Relaxed surfaces of HgXe35 (P-6m2)

Miller indices refer to the conventional cell with roughly a = 13.1 Å, c = 14.3 Å. A slab's termination, or an adsorbate's site, needn't be the most stable one. Unless it was free, the lattice is the bulk crystal's, which may come from another functional.

A (10-11) slab (2 Hg and 70 Xe atoms), relaxed in r2SCAN+rVV10 with the first 35 atoms held:
72
Lattice="12.9336 0 0 6.4668 17.9907 0 0 0 31.8371" pbc="T T F"
Xe 6.467 12.992 11.776
Xe 8.629 16.522 13.005
Xe 12.934 16.526 13
Xe 17.238 16.522 13.005
Xe 2.156 2.837 13.242
Xe 10.778 2.837 13.242
Xe 6.467 2.856 13.292
Xe 4.327 6.346 14.489
Xe 8.607 6.346 14.489
Xe 12.934 6.368 14.461
Xe 4.309 10.665 14.701
Xe 8.625 10.665 14.701
Xe 12.934 10.674 14.706
Xe 6.467 14.201 15.922
Xe 10.776 14.207 15.915
Xe 15.091 14.207 15.915
Xe 12.934 0.522 16.168
Xe 4.335 0.557 16.182
Xe 8.599 0.557 16.182
Xe 2.195 4.047 17.379
Hg 6.467 4.044 17.383
Xe 10.739 4.047 17.379
Xe 6.467 8.297 17.621
Xe 10.778 8.35 17.628
Xe 15.089 8.35 17.628
Xe 4.319 11.875 18.846
Xe 8.614 11.875 18.846
Xe 12.934 11.877 18.844
Xe 8.625 16.186 19.093
Xe 12.934 16.178 19.085
Xe 17.243 16.186 19.093
Xe 4.335 1.739 20.28
Xe 8.599 1.739 20.28
Xe 4.335 5.998 20.51
Xe 8.599 5.998 20.51
Xe 10.762 3.198 7.036
Xe 6.487 7.467 7.296
Xe 15.063 7.545 7.348
Xe 10.825 7.585 7.351
Xe 4.248 11.049 8.553
Xe 8.685 11.053 8.561
Xe 12.936 15.142 8.745
Xe 8.62 15.329 8.792
Xe 17.247 15.34 8.786
Hg 12.938 10.891 8.947
Xe 4.33 0.847 10.025
Xe 8.602 0.849 10.04
Xe 12.938 0.877 10.045
Xe 4.315 5.147 10.283
Xe 8.626 5.159 10.296
Xe 12.936 5.165 10.29
Xe 6.466 8.695 11.502
Xe 10.777 8.685 11.541
Xe 15.094 8.682 11.538
Xe 10.788 12.98 11.77
Xe 15.083 12.98 11.768
Xe 12.934 1.734 20.31
Xe 12.929 6.023 20.558
Xe 6.457 9.539 21.797
Xe 10.772 9.544 21.799
Xe 15.102 9.537 21.808
Xe 6.468 13.843 22.07
Xe 10.777 13.839 22.066
Xe 15.089 13.838 22.065
Xe 8.627 17.412 23.289
Xe 12.934 17.403 23.286
Xe 17.24 17.408 23.288
Xe 2.168 3.732 23.523
Xe 6.459 3.718 23.532
Xe 10.772 3.722 23.523
Xe 8.583 7.274 24.794
Xe 12.961 7.281 24.815

A (11-20) slab (2 Hg and 70 Xe atoms), relaxed in r2SCAN+rVV10 with the first 24 atoms held:
72
Lattice="14.0786 0 0 0 22.4016 0 0 0 25.1561" pbc="T T F"
Xe 7.039 0.006 11.507
Xe 3.512 4.979 11.502
Xe 10.567 4.979 11.502
Xe 0 7.503 11.485
Xe 7.039 7.47 11.492
Xe 3.476 12.432 11.476
Xe 10.602 12.432 11.476
Xe 0 14.903 11.477
Xe 7.039 14.926 11.502
Xe 3.523 19.913 11.5
Xe 10.556 19.913 11.5
Xe 0 22.397 11.539
Xe 0 11.196 13.617
Xe 7.039 11.206 13.649
Xe 3.476 1.231 13.68
Xe 10.602 1.231 13.68
Xe 0 3.702 13.679
Xe 7.039 3.725 13.654
Xe 3.523 8.712 13.656
Xe 10.556 8.712 13.656
Xe 3.512 16.18 13.654
Xe 10.567 16.18 13.654
Xe 0 18.704 13.671
Xe 7.039 18.671 13.664
Xe 0 0.065 7.096
Xe 7.039 0.058 7.079
Xe 3.485 4.977 7.078
Xe 10.593 4.977 7.078
Xe 7.039 7.547 7.081
Xe 0 7.76 7.104
Xe 3.401 12.311 7.132
Xe 10.678 12.311 7.132
Xe 7.039 14.925 7.063
Xe 3.516 19.861 7.075
Xe 10.562 19.861 7.075
Xe 0 14.895 7.158
Xe 3.515 1.233 9.331
Xe 10.563 1.233 9.331
Xe 0 3.793 9.322
Xe 7.039 3.773 9.306
Xe 7.039 11.229 9.32
Xe 3.529 16.143 9.313
Xe 10.55 16.143 9.313
Xe 0 18.681 9.329
Xe 7.039 18.683 9.315
Xe 3.494 8.706 9.36
Xe 10.584 8.706 9.36
Hg 0 11.215 9.511
Hg 0 0.014 15.645
Xe 7.039 0.028 15.836
Xe 3.529 4.942 15.843
Xe 10.55 4.942 15.843
Xe 0 7.48 15.828
Xe 7.039 7.482 15.841
Xe 3.515 12.434 15.826
Xe 10.563 12.434 15.826
Xe 0 14.994 15.834
Xe 3.494 19.907 15.796
Xe 10.584 19.907 15.796
Xe 7.039 14.974 15.85
Xe 3.401 1.11 18.024
Xe 10.678 1.11 18.024
Xe 0 3.694 17.998
Xe 7.039 3.725 18.093
Xe 3.516 8.66 18.081
Xe 10.562 8.66 18.081
Xe 0 11.266 18.06
Xe 7.039 11.259 18.077
Xe 3.485 16.178 18.078
Xe 10.593 16.178 18.078
Xe 7.039 18.748 18.075
Xe 0 18.961 18.052

A (10-11) slab (2 Hg and 70 Xe atoms), relaxed in r2SCAN+rVV10 with the first 35 atoms held:
72
Lattice="12.9336 0 0 6.4668 17.9907 0 0 0 32.0834" pbc="T T F"
Xe 6.467 12.992 11.776
Xe 8.629 16.522 13.005
Xe 12.934 16.526 13
Xe 17.238 16.522 13.005
Xe 2.156 2.837 13.242
Xe 10.778 2.837 13.242
Xe 6.467 2.856 13.292
Xe 4.327 6.346 14.489
Xe 8.607 6.346 14.489
Xe 12.934 6.368 14.461
Xe 4.309 10.665 14.701
Xe 8.625 10.665 14.701
Xe 12.934 10.674 14.706
Xe 6.467 14.201 15.922
Xe 10.776 14.207 15.915
Xe 15.091 14.207 15.915
Xe 12.934 0.522 16.168
Xe 4.335 0.557 16.182
Xe 8.599 0.557 16.182
Xe 2.195 4.047 17.379
Hg 6.467 4.044 17.383
Xe 10.739 4.047 17.379
Xe 6.467 8.297 17.621
Xe 10.778 8.35 17.628
Xe 15.089 8.35 17.628
Xe 4.319 11.875 18.846
Xe 8.614 11.875 18.846
Xe 12.934 11.877 18.844
Xe 8.625 16.186 19.093
Xe 12.934 16.178 19.085
Xe 17.243 16.186 19.093
Xe 4.335 1.739 20.28
Xe 8.599 1.739 20.28
Xe 4.335 5.998 20.51
Xe 8.599 5.998 20.51
Xe 10.809 3.166 7.038
Xe 15.058 7.548 7.343
Xe 10.787 7.567 7.352
Xe 4.238 11.056 8.552
Xe 8.684 11.057 8.559
Xe 12.939 15.14 8.749
Xe 8.624 15.333 8.794
Xe 17.251 15.346 8.787
Hg 12.932 10.888 8.953
Xe 4.333 0.848 10.027
Xe 8.606 0.848 10.042
Xe 12.944 0.874 10.057
Xe 4.314 5.153 10.271
Xe 8.617 5.157 10.28
Xe 12.933 5.166 10.293
Xe 6.465 8.696 11.494
Xe 10.776 8.684 11.546
Xe 15.089 8.684 11.543
Xe 10.787 12.981 11.772
Xe 15.083 12.982 11.771
Xe 12.934 1.73 20.309
Xe 12.932 6.022 20.558
Xe 6.46 9.536 21.802
Xe 10.778 9.545 21.796
Xe 15.101 9.544 21.815
Xe 15.089 13.846 22.042
Xe 10.767 13.851 22.031
Xe 6.463 13.837 22.072
Xe 8.623 17.402 23.289
Xe 12.93 17.39 23.294
Xe 17.236 17.402 23.289
Xe 2.175 3.713 23.516
Xe 6.464 3.721 23.535
Xe 10.772 3.713 23.518
Xe 12.979 7.239 24.799
Xe 8.613 7.288 24.796
Xe 12.888 11.592 25.059

A (10-10) slab (2 Hg and 70 Xe atoms), relaxed in r2SCAN+rVV10 with the first 42 atoms held:
72
Lattice="12.9336 0 0 0 14.0786 0 0 0 36.7016" pbc="T T F"
Xe 4.335 0 13.341
Xe 8.599 0 13.341
Xe 0 0 13.373
Xe 0 7.039 13.373
Xe 4.31 7.039 13.364
Xe 8.624 7.039 13.364
Xe 2.158 3.512 14.618
Xe 6.467 3.523 14.617
Xe 10.776 3.512 14.618
Xe 2.158 10.567 14.618
Xe 6.467 10.556 14.617
Xe 10.776 10.567 14.618
Xe 2.14 0 17.142
Xe 6.467 0 17.106
Xe 10.793 0 17.142
Xe 2.147 7.039 17.109
Xe 6.467 7.039 17.106
Xe 10.786 7.039 17.109
Xe 0 3.476 18.378
Xe 4.311 3.523 18.351
Xe 8.622 3.523 18.351
Xe 0 10.602 18.378
Xe 4.311 10.556 18.351
Xe 8.622 10.556 18.351
Hg 0 0 20.84
Xe 4.272 0 20.835
Xe 8.661 0 20.835
Xe 0 7.039 20.84
Xe 4.305 7.039 20.845
Xe 8.629 7.039 20.845
Xe 2.132 3.476 22.071
Xe 6.467 3.512 22.082
Xe 10.802 3.476 22.071
Xe 2.132 10.602 22.071
Xe 6.467 10.567 22.082
Xe 10.802 10.602 22.071
Xe 2.132 0 24.542
Xe 10.802 0 24.542
Xe 6.467 0 24.573
Xe 2.157 7.039 24.565
Xe 6.467 7.039 24.573
Xe 10.776 7.039 24.565
Xe 10.82 3.562 7.043
Xe 10.82 10.516 7.043
Xe 6.436 2.94 7.163
Xe 6.436 11.139 7.163
Xe 6.483 7.039 9.45
Xe 2.266 0 9.455
Xe 10.675 0 9.541
Xe 2.155 7.039 9.525
Xe 10.777 7.039 9.629
Hg 6.476 0 9.987
Xe 0.011 3.489 10.858
Xe 4.33 3.501 10.871
Xe 8.604 3.498 10.864
Xe 0.011 10.589 10.858
Xe 4.33 10.577 10.871
Xe 8.604 10.58 10.864
Xe 4.306 3.517 25.846
Xe 4.306 10.562 25.846
Xe 0 3.523 25.856
Xe 8.627 3.517 25.858
Xe 0 10.556 25.856
Xe 8.627 10.562 25.858
Xe 4.32 0 28.347
Xe 8.624 0 28.383
Xe 12.917 0 28.35
Xe 4.323 7.039 28.357
Xe 8.621 7.039 28.392
Xe 12.917 7.039 28.36
Xe 2.155 3.518 29.683
Xe 2.155 10.56 29.683

A (11-23) slab (3 Hg and 105 Xe atoms), relaxed in r2SCAN+rVV10 with the first 38 atoms held:
108
Lattice="22.4016 0 0 11.2008 23.9704 0 0 0 26.2809" pbc="T T F"
Xe 2.489 2.711 10.948
Xe 9.97 2.719 11
Xe 7.467 8.269 11.267
Xe 14.934 8.269 11.267
Hg 22.402 8.269 11.267
Xe 9.97 13.819 11.535
Xe 17.422 13.819 11.579
Xe 24.891 13.827 11.586
Xe 14.931 19.375 11.905
Xe 22.396 19.387 11.896
Xe 29.877 19.383 11.899
Xe 6.223 0.966 12.214
Xe 21.16 0.972 12.223
Xe 13.662 0.993 12.252
Xe 3.697 6.537 12.524
Xe 18.699 6.543 12.519
Xe 11.206 6.493 12.556
Xe 21.171 12.036 12.829
Xe 6.221 12.078 12.842
Xe 13.69 12.082 12.852
Xe 11.201 17.637 13.166
Xe 18.668 17.637 13.166
Xe 26.135 17.637 13.166
Xe 13.69 23.192 13.48
Xe 21.171 23.238 13.504
Xe 28.623 23.196 13.49
Xe 7.499 4.76 13.813
Xe 14.898 4.767 13.808
Xe 22.406 4.811 13.776
Xe 9.959 10.331 14.109
Xe 17.424 10.338 14.118
Xe 24.863 10.311 14.081
Xe 7.476 15.891 14.433
Xe 14.931 15.899 14.427
Xe 22.396 15.887 14.436
Xe 17.422 21.455 14.754
Xe 21.171 8.585 15.333
Xe 13.69 8.593 15.384
Xe 14.644 15.271 6.137
Xe 13.669 7.984 7.016
Xe 21.163 7.986 7.103
Xe 18.647 13.475 7.347
Xe 26.135 13.525 7.361
Xe 28.635 19.076 7.67
Hg 11.314 13.437 7.831
Xe 7.5 0.712 7.996
Xe 14.957 0.683 7.99
Xe 22.407 0.734 7.991
Xe 9.907 6.192 8.325
Xe 17.403 6.182 8.328
Xe 24.861 6.239 8.397
Xe 7.54 11.762 8.611
Xe 22.419 11.717 8.742
Xe 14.928 11.758 8.702
Xe 10.011 17.251 8.902
Xe 17.39 17.347 8.946
Xe 24.85 17.357 8.976
Xe 14.949 22.855 9.278
Xe 22.424 22.873 9.303
Xe 29.89 22.897 9.315
Xe 13.66 4.467 9.638
Xe 6.198 4.471 9.665
Xe 21.164 4.535 9.695
Xe 11.212 9.991 9.982
Xe 18.704 9.98 9.999
Xe 26.12 10.003 9.974
Xe 13.698 15.571 10.317
Xe 21.14 15.569 10.268
Xe 28.632 15.575 10.273
Xe 11.207 21.114 10.567
Xe 18.688 21.138 10.6
Xe 26.149 21.149 10.617
Xe 17.419 2.726 10.942
Xe 24.894 21.435 14.769
Xe 32.356 21.451 14.77
Xe 3.745 3.043 15.084
Hg 11.209 3.035 15.05
Xe 18.664 3.038 15.087
Xe 6.216 8.573 15.402
Xe 11.209 14.14 15.74
Xe 18.687 14.136 15.731
Xe 26.147 14.13 15.717
Xe 13.684 19.714 16.074
Xe 21.13 19.702 16.062
Xe 28.608 19.689 16.073
Xe 7.54 1.326 16.329
Xe 14.89 1.309 16.355
Xe 22.425 1.297 16.388
Xe 9.957 6.769 16.636
Xe 17.407 6.836 16.668
Xe 24.862 6.842 16.702
Xe 7.491 12.372 17.01
Xe 22.422 12.402 17.027
Xe 14.949 12.416 17.052
Xe 17.4 17.934 17.399
Xe 24.844 17.934 17.388
Xe 9.968 17.958 17.386
Xe 22.429 23.524 17.633
Xe 15.003 23.536 17.713
Xe 29.858 23.518 17.712
Xe 13.67 5.085 17.934
Xe 6.185 5.099 18.035
Xe 21.128 5.111 18.025
Xe 11.207 10.567 18.341
Xe 18.701 10.596 18.337
Xe 26.158 10.634 18.345
Xe 28.616 16.157 18.674
Xe 9.99 3.334 19.225

A (20-21) slab (3 Hg and 105 Xe atoms), relaxed in r2SCAN+rVV10 with the first 43 atoms held:
108
Lattice="12.9336 0 0 6.4668 30.3032 0 0 0 30.0279" pbc="T T F"
Xe 6.467 15.886 11.482
Xe 4.309 7.978 12.359
Xe 8.625 7.978 12.359
Xe 12.934 7.968 12.354
Xe 6.467 11.702 12.499
Xe 10.802 11.713 12.47
Xe 15.066 11.713 12.47
Xe 6.467 0 13.232
Xe 2.156 0.053 13.223
Xe 10.778 0.053 13.223
Xe 4.319 3.78 13.37
Xe 8.614 3.78 13.37
Xe 12.934 3.781 13.367
Xe 6.467 22.441 14.09
Xe 10.802 22.478 14.093
Xe 15.065 22.478 14.093
Xe 8.661 26.165 14.23
Hg 12.934 26.163 14.234
Xe 17.206 26.165 14.23
Xe 4.309 14.504 14.955
Xe 8.625 14.504 14.955
Xe 12.934 14.515 14.958
Xe 6.467 18.242 15.101
Xe 10.776 18.245 15.093
Xe 15.091 18.245 15.093
Xe 2.156 6.588 15.823
Xe 10.778 6.588 15.823
Xe 6.467 6.621 15.866
Xe 4.327 10.308 16.002
Xe 8.607 10.308 16.002
Xe 12.934 10.321 15.969
Xe 10.802 28.938 16.663
Xe 15.065 28.938 16.663
Xe 6.467 28.967 16.686
Xe 2.162 2.399 16.841
Xe 6.467 2.401 16.836
Xe 10.771 2.399 16.841
Xe 12.934 21.05 17.558
Xe 8.625 21.059 17.563
Xe 17.243 21.059 17.563
Xe 6.467 24.783 17.703
Xe 10.802 24.795 17.674
Xe 15.066 24.795 17.674
Xe 6.771 25.231 7.054
Xe 12.858 28.705 7.241
Xe 17.225 28.811 7.232
Xe 12.936 17.083 7.944
Xe 4.315 17.261 7.938
Xe 8.627 17.261 7.937
Xe 6.473 21.009 8.075
Xe 10.789 21.021 8.055
Xe 15.081 21.011 8.053
Xe 2.121 9.408 8.825
Xe 6.467 9.353 8.822
Xe 10.813 9.407 8.824
Xe 4.247 13.104 8.963
Xe 8.686 13.103 8.963
Hg 12.935 13.079 9.342
Xe 4.298 1.38 9.703
Xe 8.601 1.386 9.703
Xe 12.924 1.41 9.694
Xe 2.155 5.174 9.835
Xe 6.461 5.154 9.842
Xe 10.768 5.172 9.834
Xe 8.645 23.785 10.628
Xe 12.948 23.835 10.627
Xe 17.264 23.828 10.552
Xe 6.481 27.541 10.759
Xe 10.79 27.502 10.826
Xe 15.071 27.517 10.818
Xe 10.79 15.878 11.473
Xe 15.081 15.882 11.474
Xe 4.307 19.637 11.599
Xe 8.628 19.619 11.604
Xe 12.933 19.623 11.58
Xe 6.468 13.075 18.469
Xe 10.779 13.093 18.475
Xe 15.094 13.099 18.474
Xe 4.314 16.839 18.587
Xe 8.622 16.838 18.587
Xe 12.935 16.841 18.591
Hg 6.456 9.028 19.164
Xe 12.942 5.22 19.29
Xe 8.59 5.261 19.258
Xe 4.386 5.312 19.363
Xe 2.182 8.905 19.448
Xe 10.708 8.885 19.479
Xe 8.622 27.626 20.199
Xe 12.93 27.624 20.216
Xe 17.237 27.623 20.198
Xe 4.302 1.099 20.369
Xe 8.616 1.097 20.378
Xe 12.919 1.098 20.418
Xe 6.468 19.644 21.094
Xe 10.778 19.648 21.093
Xe 15.09 19.644 21.094
Xe 8.627 23.43 21.224
Xe 12.935 23.424 21.222
Xe 17.241 23.427 21.225
Xe 4.37 11.504 21.942
Xe 8.581 11.545 21.946
Xe 12.935 11.631 22
Xe 6.467 15.395 22.114
Xe 10.771 15.416 22.124
Xe 15.105 15.406 22.123
Xe 6.948 7.329 22.691
Xe 10.652 4.213 22.846
Xe 2.188 4.097 22.873

A (21-31) slab (3 Hg and 105 Xe atoms), relaxed in r2SCAN+rVV10 with the first 38 atoms held:
108
Lattice="19.1176 0 0 -2.7571 26.3142 0 0 0 26.5428" pbc="T T F"
Xe 10.368 5.44 11.204
Xe 14.876 23.011 11.212
Xe 17.303 2.718 11.329
Xe 10.039 11.52 11.315
Xe 2.736 20.262 11.284
Xe -0.644 6.87 11.88
Xe 11.177 15.648 11.88
Xe 3.89 24.413 11.883
Xe 6.315 4.19 11.992
Xe -0.976 12.962 11.992
Xe 10.868 21.783 12
Xe 0.176 17.082 12.52
Xe 7.441 8.308 12.593
Hg 11.986 25.856 12.556
Xe 14.42 5.63 12.669
Xe 7.119 14.396 12.668
Xe -0.171 23.168 12.664
Xe 3.721 0.98 13.238
Xe 15.552 9.749 13.231
Xe 8.261 18.523 13.223
Xe 15.234 15.839 13.347
Xe 7.983 24.624 13.336
Xe 3.433 7.08 13.381
Xe 11.852 2.39 13.89
Xe 4.545 11.16 13.935
Xe 16.361 19.957 13.907
Xe 11.503 8.503 14.02
Xe 4.212 17.275 14.02
Xe 15.988 26.039 14.002
Xe 0.809 3.851 14.583
Xe 12.629 12.627 14.588
Xe 5.342 21.398 14.575
Xe 7.782 1.172 14.695
Xe 0.482 9.936 14.694
Xe 12.314 18.715 14.699
Xe 13.428 22.859 15.237
Xe 15.861 2.566 15.339
Xe 1.618 14.059 15.258
Xe 4.482 14.58 7.038
Xe 16.371 23.171 7.039
Xe -0.253 2.828 7.161
Xe 4.054 20.211 7.169
Xe 0.833 7.046 7.712
Xe 12.671 15.848 7.702
Xe 5.362 24.537 7.699
Xe 7.871 4.303 7.826
Xe 12.314 21.84 7.841
Xe 0.525 13.156 7.867
Xe 8.926 8.506 8.413
Xe 15.879 5.727 8.542
Xe 8.606 14.516 8.535
Xe 13.418 26 8.54
Xe 1.315 23.311 8.558
Hg 1.672 17.156 8.816
Xe 5.16 1.153 9.099
Xe 17.008 9.915 9.111
Xe 9.684 18.682 9.127
Xe 4.886 7.186 9.244
Xe 16.756 16.001 9.217
Xe 9.419 24.747 9.3
Xe 5.956 11.358 9.789
Xe -1.267 20.091 9.762
Xe 13.271 2.534 9.862
Xe 12.966 8.641 9.917
Xe 5.651 17.404 9.982
Xe -1.614 26.179 9.965
Xe 2.25 4.017 10.515
Xe 14.085 12.797 10.472
Xe 6.774 21.544 10.478
Xe 9.219 1.293 10.622
Xe 1.947 10.076 10.625
Xe 13.781 18.862 10.62
Xe 3.07 14.207 11.194
Xe 8.876 5.316 15.284
Xe 8.56 11.322 15.411
Xe 1.307 20.134 15.387
Xe 17.036 6.738 15.94
Xe 9.707 15.503 15.947
Xe 4.873 4.055 16.021
Xe 2.426 24.3 15.953
Xe 16.707 12.798 16.108
Xe 9.406 21.577 16.1
Hg 6.012 8.179 16.42
Xe 10.533 25.73 16.592
Xe -1.305 16.955 16.653
Xe 13.008 5.452 16.77
Xe 5.699 14.218 16.802
Xe -1.595 23.02 16.772
Xe 2.231 0.872 17.335
Xe 14.08 9.618 17.349
Xe 6.768 18.393 17.342
Xe 2.09 6.893 17.478
Xe 13.773 15.67 17.465
Xe 6.488 24.473 17.457
Xe 3.069 11.009 17.969
Xe 14.872 19.87 18.046
Xe 10.323 2.36 18.063
Xe 10.035 8.288 18.083
Xe 2.728 17.072 18.188
Xe 14.545 25.861 18.177
Xe 18.381 3.766 18.729
Xe 11.08 12.493 18.744
Xe 3.802 21.294 18.747
Xe 6.28 1.069 18.853
Xe -0.966 9.716 18.875
Xe 10.818 18.526 18.88
Xe 7.092 5.446 19.352
Xe 7.019 10.908 19.47

A (30-32) slab (4 Hg and 140 Xe atoms), relaxed in r2SCAN+rVV10 with the first 36 atoms held:
144
Lattice="12.9336 0 0 0 47.8089 0 0 0 27.5042" pbc="T T F"
Xe 0 45.081 13.747
Xe 4.335 45.055 13.72
Xe 8.599 45.055 13.72
Xe 2.156 5.243 13.751
Xe 10.778 5.243 13.751
Xe 6.467 5.271 13.797
Xe 0 13.217 13.754
Xe 4.309 13.207 13.75
Xe 8.625 13.207 13.75
Xe 2.132 21.227 13.761
Xe 6.467 21.19 13.754
Xe 10.802 21.227 13.761
Xe 0 29.099 13.757
Xe 4.311 29.153 13.754
Xe 8.622 29.153 13.754
Xe 2.158 37.125 13.757
Xe 6.467 37.116 13.751
Xe 10.776 37.125 13.757
Xe 2.162 0.968 14.307
Xe 6.467 0.97 14.302
Xe 10.771 0.968 14.307
Xe 0 8.939 14.302
Xe 4.327 8.922 14.334
Xe 8.607 8.922 14.334
Xe 2.157 16.911 14.295
Xe 6.467 16.907 14.302
Xe 10.776 16.911 14.295
Hg 0 24.875 14.302
Xe 4.272 24.877 14.298
Xe 8.661 24.877 14.298
Xe 2.147 32.842 14.305
Xe 6.467 32.843 14.302
Xe 10.786 32.842 14.305
Xe 0 40.811 14.302
Xe 4.335 40.826 14.275
Xe 8.599 40.826 14.275
Xe 6.468 24.584 7.033
Xe 0.003 32.531 7.047
Xe 8.522 0.721 7.072
Xe 2.157 8.746 7.088
Xe 10.776 8.762 7.09
Xe 2.149 40.6 7.062
Xe 10.776 40.58 7.06
Xe 6.454 40.6 7.154
Xe 2.155 4.383 7.612
Xe 10.787 4.424 7.617
Xe 6.468 4.555 7.576
Xe 4.237 12.469 7.592
Xe 8.694 12.476 7.593
Xe 6.464 20.241 7.617
Xe 2.156 20.385 7.601
Xe 10.772 20.385 7.6
Xe 4.291 28.336 7.625
Xe 8.637 28.341 7.622
Xe 2.16 36.305 7.624
Xe 6.466 36.273 7.626
Xe 10.771 36.295 7.627
Xe 12.918 44.35 7.614
Xe 12.932 28.177 7.657
Xe 8.591 44.243 7.749
Xe 4.336 44.309 7.693
Hg 0.001 12.229 8.044
Xe 0.003 6.984 10.422
Xe 4.313 6.989 10.435
Xe 8.622 6.992 10.436
Xe 2.13 14.952 10.381
Xe 6.466 14.977 10.392
Xe 10.803 14.953 10.382
Xe 4.311 22.914 10.407
Xe 8.62 22.913 10.408
Xe 12.932 22.956 10.448
Xe 2.151 30.867 10.427
Xe 6.465 30.908 10.393
Xe 10.78 30.868 10.427
Xe 0 38.862 10.427
Xe 4.329 38.899 10.443
Xe 8.6 38.901 10.441
Xe 10.774 46.848 10.429
Xe 2.151 46.859 10.412
Xe 6.459 46.776 10.465
Xe 6.467 10.692 10.939
Xe 4.334 2.722 10.968
Xe 8.607 2.726 10.974
Xe 12.928 2.722 10.988
Xe 2.164 10.674 11.007
Xe 10.771 10.676 11.008
Xe -0.001 18.674 10.98
Xe 4.298 18.657 10.999
Xe 8.634 18.657 10.999
Xe 6.466 26.615 10.979
Xe 10.786 26.587 11.05
Xe 0 34.581 10.975
Xe 4.301 34.595 10.983
Xe 8.631 34.595 10.985
Hg 6.464 42.541 11.014
Xe 2.195 42.565 10.966
Xe 10.753 42.552 10.982
Xe 2.143 26.586 11.052
Xe 2.13 27.372 17.011
Xe 10.795 27.376 17.009
Xe 2.162 43.357 17.04
Xe 10.771 43.358 17.04
Xe 0.001 3.485 17.073
Xe 4.349 3.551 17.102
Xe 8.585 3.552 17.101
Xe 2.151 11.447 17.096
Xe 6.466 11.403 17.088
Xe 10.782 11.446 17.096
Xe 0.002 19.434 17.108
Xe 4.307 19.44 17.104
Xe 8.629 19.435 17.102
Xe 6.477 27.403 17.058
Xe -0.001 35.37 17.122
Xe 4.305 35.373 17.087
Xe 8.627 35.379 17.086
Xe 6.466 43.353 17.055
Hg 6.468 7.262 17.41
Xe 2.186 7.164 17.624
Xe 10.749 7.164 17.625
Xe 2.127 23.176 17.608
Xe 10.81 23.17 17.592
Xe 4.315 15.147 17.673
Xe 8.618 15.145 17.673
Xe -0.001 15.168 17.67
Xe 6.472 23.153 17.653
Xe 0 31.08 17.685
Xe 4.305 31.086 17.681
Xe 8.627 31.103 17.671
Xe 2.159 39.099 17.657
Xe 6.466 39.085 17.666
Xe 10.773 39.101 17.658
Xe -0.001 47.037 17.692
Xe 4.313 47.051 17.665
Xe 8.618 47.051 17.665
Xe 4.329 9.568 20.387
Xe 8.603 9.568 20.387
Xe 4.323 25.777 20.439
Xe 12.878 25.781 20.446
Xe -0.001 41.746 20.439
Xe 2.198 1.859 20.476
Xe 10.735 1.859 20.475
Xe 6.464 33.723 20.487
Xe 4.31 41.726 20.451
Xe 8.622 41.728 20.451

A (10-13) slab (3 Hg and 105 Xe atoms), relaxed in r2SCAN+rVV10 with the first 36 atoms held:
108
Lattice="12.9336 0 0 6.4668 36.4325 0 0 0 27.2565" pbc="T T F"
Xe 2.132 2.962 11.478
Xe 10.802 2.962 11.478
Xe 8.629 28.817 12.047
Xe 12.934 28.822 12.045
Xe 17.238 28.817 12.047
Xe 6.467 19.385 12.136
Xe 10.778 19.428 12.168
Xe 15.089 19.428 12.168
Xe 2.14 8.851 12.78
Xe 6.467 8.884 12.766
Xe 10.793 8.851 12.78
Xe 6.467 35.92 12.884
Xe 10.776 35.923 12.894
Xe 15.091 35.923 12.894
Xe 6.467 25.378 13.488
Xe 10.776 25.386 13.484
Xe 15.091 25.386 13.484
Xe 4.335 15.979 13.563
Xe 8.599 15.979 13.563
Xe 12.934 15.983 13.6
Xe 4.272 5.445 14.207
Xe 8.661 5.445 14.207
Hg 12.934 5.44 14.209
Xe 8.622 32.477 14.327
Xe 17.245 32.477 14.327
Xe 12.934 32.469 14.38
Xe 4.319 21.932 14.932
Xe 8.614 21.932 14.932
Xe 12.934 21.935 14.93
Xe 10.776 12.536 15.044
Xe 15.091 12.536 15.044
Xe 6.467 12.541 15.053
Xe 2.132 2.026 15.64
Xe 10.802 2.026 15.64
Xe 6.467 1.997 15.652
Xe 6.467 29.04 15.778
Xe 4.339 13.493 7.102
Xe 8.595 13.493 7.102
Xe 4.307 2.771 7.64
Xe 8.627 2.771 7.64
Xe 12.934 2.797 7.657
Xe 8.624 29.842 7.743
Xe 12.934 29.848 7.748
Xe 17.243 29.842 7.743
Xe 4.349 19.041 8.379
Xe 8.585 19.041 8.379
Xe 12.934 19.231 8.361
Xe 2.159 9.871 8.467
Xe 6.467 9.875 8.454
Xe 10.775 9.871 8.467
Xe 8.622 35.714 9.104
Xe 12.934 35.697 9.092
Xe 17.245 35.714 9.104
Xe 6.467 26.332 9.217
Xe 10.777 26.334 9.209
Xe 15.09 26.334 9.209
Xe 10.777 15.761 9.907
Xe 15.09 15.761 9.907
Xe 4.31 6.403 9.957
Xe 8.623 6.403 9.957
Xe 12.934 6.395 10.044
Hg 6.467 15.727 10.05
Xe 6.467 32.267 10.598
Xe 10.781 32.272 10.614
Xe 15.086 32.272 10.614
Xe 4.312 22.837 10.652
Xe 8.621 22.837 10.652
Xe 12.934 22.878 10.688
Xe 4.334 12.344 11.297
Xe 8.6 12.344 11.297
Xe 12.934 12.304 11.306
Xe 6.467 2.938 11.428
Xe 10.784 29.039 15.793
Xe 15.083 29.039 15.793
Xe 12.934 9.045 16.449
Xe 6.467 18.479 16.401
Xe 10.776 18.477 16.397
Xe 15.092 18.477 16.397
Xe 4.314 9.093 16.491
Xe 8.62 9.093 16.491
Xe 6.467 34.984 17.123
Xe 8.625 25.588 17.24
Xe 12.934 25.584 17.236
Xe 17.242 25.588 17.24
Xe 10.802 34.951 17.155
Xe 15.065 34.951 17.155
Xe 12.934 14.988 17.846
Xe 2.131 5.65 17.92
Xe 10.803 5.65 17.92
Xe 4.303 15.027 17.882
Xe 8.63 15.027 17.882
Xe 6.467 5.667 17.99
Hg 12.934 31.42 18.27
Xe 8.673 31.551 18.596
Xe 17.194 31.551 18.596
Xe 10.776 22.13 18.739
Xe 15.091 22.13 18.739
Xe 6.467 22.125 18.756
Xe 2.15 11.498 19.336
Xe 10.783 11.498 19.336
Xe 6.467 11.523 19.355
Xe 4.306 2.175 19.45
Xe 8.627 2.175 19.45
Xe 12.934 2.171 19.47
Xe 10.812 28.144 20.035
Xe 15.055 28.144 20.035
Xe 6.467 28.067 20.072
Xe 12.934 18.606 20.214
